Relaxed crystal structures

Rb11SbTe4 (I4/m), relaxed in r2SCAN+rVV10:
{"group": "I4/m", "cell": {"a": 13.379, "c": 8.64}, "sites": [["Rb", "16i", 0.2069, 0.1106, 0.2277], ["Rb", "4d", 0, 0.5, 0.25], ["Rb", "2b", 0, 0, 0.5], ["Sb", "2a", 0, 0, 0], ["Te", "8h", 0.4173, 0.2128, 0]]}

Cs3K8SbTe4 (I4/m), relaxed in r2SCAN+rVV10:
{"group": "I4/m", "cell": {"a": 13.178, "c": 8.416}, "sites": [["K", "16i", 0.2056, 0.1046, 0.2279], ["Cs", "4d", 0, 0.5, 0.25], ["Cs", "2b", 0, 0, 0.5], ["Sb", "2a", 0, 0, 0], ["Te", "8h", 0.4032, 0.2196, 0]]}

Rb7BaSbTe3 (Immm), relaxed in r2SCAN+rVV10:
{"group": "Immm", "cell": {"a": 11.967, "b": 12.019, "c": 16.947}, "sites": [["Ba", "4i", 0, 0, 0.1245], ["Rb", "4i", 0, 0, 0.3786], ["Rb", "4j", 0.5, 0, 0.1234], ["Rb", "4j", 0.5, 0, 0.3752], ["Rb", "16o", 0.2544, 0.2525, 0.1237], ["Sb", "4e", 0.2307, 0, 0], ["Te", "4f", 0.2499, 0.5, 0], ["Te", "8l", 0, 0.2399, 0.2448]]}

Rb7CaSbTe3 (Immm), relaxed in r2SCAN+rVV10:
{"group": "Immm", "cell": {"a": 11.85, "b": 11.786, "c": 16.659}, "sites": [["Ca", "4i", 0, 0, 0.1155], ["Rb", "4i", 0, 0, 0.3769], ["Rb", "4j", 0.5, 0, 0.1265], ["Rb", "4j", 0.5, 0, 0.377], ["Rb", "16o", 0.2553, 0.2514, 0.1248], ["Sb", "4e", 0.2165, 0, 0], ["Te", "4f", 0.2507, 0.5, 0], ["Te", "8l", 0, 0.2273, 0.2367]]}

K7BaSbTe3 (Immm), relaxed in r2SCAN+rVV10:
{"group": "Immm", "cell": {"a": 11.509, "b": 11.588, "c": 16.328}, "sites": [["Ba", "4i", 0, 0, 0.1268], ["K", "4i", 0, 0, 0.3794], ["K", "4j", 0.5, 0, 0.1216], ["K", "4j", 0.5, 0, 0.3748], ["K", "16o", 0.2546, 0.2518, 0.1231], ["Sb", "4e", 0.2383, 0, 0], ["Te", "4f", 0.25, 0.5, 0], ["Te", "8l", 0, 0.2458, 0.248]]}

Rb7InTe4 (R-3m), relaxed in r2SCAN+rVV10:
{"group": "R-3m", "cell": {"a": 11.317, "c": 31.772}, "sites": [["In", "6c", 0, 0, 0.1257], ["Rb", "6c", 0, 0, 0.3886], ["Rb", "18h", 0.5212, 0.4788, 0.1281], ["Rb", "18h", 0.5044, 0.4956, 0.3655], ["Te", "6c", 0, 0, 0.2751], ["Te", "18h", 0.1521, 0.8479, 0.0883]]}

Rb7TlTe4 (R-3m), relaxed in r2SCAN:
{"group": "R-3m", "cell": {"a": 11.871, "c": 30.008}, "sites": [["Tl", "6c", 0, 0, 0.1245], ["Rb", "6c", 0, 0, 0.3781], ["Rb", "18h", 0.5058, 0.4942, 0.1269], ["Rb", "18h", 0.5018, 0.4982, 0.3734], ["Te", "6c", 0, 0, 0.2547], ["Te", "18h", 0.1617, 0.8383, 0.085]]}

Cs4Na3CaSbTe3 (C2/m), relaxed in r2SCAN+rVV10:
{"group": "C2/m", "cell": {"a": 14.974, "b": 14.979, "c": 8.639, "beta": 90.06}, "sites": [["Ca", "4g", 0, 0.1233, 0], ["Na", "4g", 0, 0.3797, 0], ["Na", "8j", 0.2506, 0.1211, -0.0002], ["Sb", "4i", 0.1219, 0, 0.1967], ["Te", "4i", 0.6226, 0, 0.2044], ["Te", "8j", 0.378, 0.2497, 0.1946], ["Cs", "4i", 0.1292, 0, 0.6416], ["Cs", "4i", 0.6267, 0, 0.6539], ["Cs", "8j", 0.3716, 0.2486, 0.648]]}

Cs4Li3MgSbTe3 (C2/m), relaxed in r2SCAN+rVV10:
{"group": "C2/m", "cell": {"a": 14.131, "b": 14.134, "c": 8.437, "beta": 90.04}, "sites": [["Mg", "4g", 0, 0.1177, 0], ["Li", "4g", 0, 0.3774, 0], ["Li", "8j", 0.2478, 0.1195, -0.0004], ["Sb", "4i", 0.1228, 0, 0.1813], ["Te", "4i", 0.6233, 0, 0.1767], ["Te", "8j", 0.3777, 0.2504, 0.1728], ["Cs", "4i", 0.1289, 0, 0.6457], ["Cs", "4i", 0.6251, 0, 0.6554], ["Cs", "8j", 0.3726, 0.2488, 0.6526]]}

Cs4Na3CaSbTe3 (P4/nmm), relaxed in r2SCAN+rVV10:
{"group": "P4/nmm", "origin": 2, "cell": {"a": 5.322, "c": 34.216}, "sites": [["Ca", "2a", 0.75, 0.25, 0], ["Na", "4f", 0.75, 0.25, 0.2534], ["Na", "2b", 0.75, 0.25, 0.5], ["Sb", "2c", 0.25, 0.25, 0.0494], ["Te", "2c", 0.25, 0.25, 0.3024], ["Te", "2c", 0.25, 0.25, 0.549], ["Te", "2c", 0.25, 0.25, 0.7953], ["Cs", "2c", 0.25, 0.25, 0.167], ["Cs", "2c", 0.25, 0.25, 0.4155], ["Cs", "2c", 0.25, 0.25, 0.662], ["Cs", "2c", 0.25, 0.25, 0.9062]]}

Cs4Na3CaSbTe3 (P21/m), relaxed in r2SCAN+rVV10:
{"group": "P2_1/m", "cell": {"a": 18.835, "b": 5.472, "c": 8.923, "beta": 91.25}, "sites": [["Ca", "2e", 0.0706, 0.25, 0.5686], ["Na", "2e", 0.5719, 0.25, 0.5783], ["Na", "2e", 0.3244, 0.25, 0.9176], ["Na", "2e", 0.8209, 0.25, 0.9263], ["Te", "2e", 0.1547, 0.25, 0.881], ["Te", "2e", 0.6511, 0.25, 0.9025], ["Te", "2e", 0.4036, 0.25, 0.6016], ["Sb", "2e", 0.9047, 0.25, 0.6085], ["Cs", "2e", -0.0012, 0.25, 0.1503], ["Cs", "2e", 0.4962, 0.25, 0.176], ["Cs", "2e", 0.2495, 0.25, 0.3142], ["Cs", "2e", 0.7426, 0.25, 0.3303]]}

Cs4Na3CaSbTe3 (P21/m), relaxed in r2SCAN+rVV10:
{"group": "P2_1/m", "cell": {"a": 21.171, "b": 5.299, "c": 8.621, "beta": 89.97}, "sites": [["Ca", "2e", 0.9359, 0.25, -0.0003], ["Na", "2e", 0.1903, 0.25, 0.0067], ["Na", "2e", 0.4384, 0.25, 0.0004], ["Na", "2e", 0.6856, 0.25, 0.9942], ["Sb", "2e", 0.0621, 0.25, 0.1917], ["Te", "2e", 0.3153, 0.25, 0.2032], ["Te", "2e", 0.5628, 0.25, 0.1992], ["Te", "2e", 0.8102, 0.25, 0.1953], ["Cs", "2e", 0.0645, 0.25, 0.6376], ["Cs", "2e", 0.3136, 0.25, 0.6564], ["Cs", "2e", 0.5612, 0.25, 0.6529], ["Cs", "2e", 0.81, 0.25, 0.6461]]}
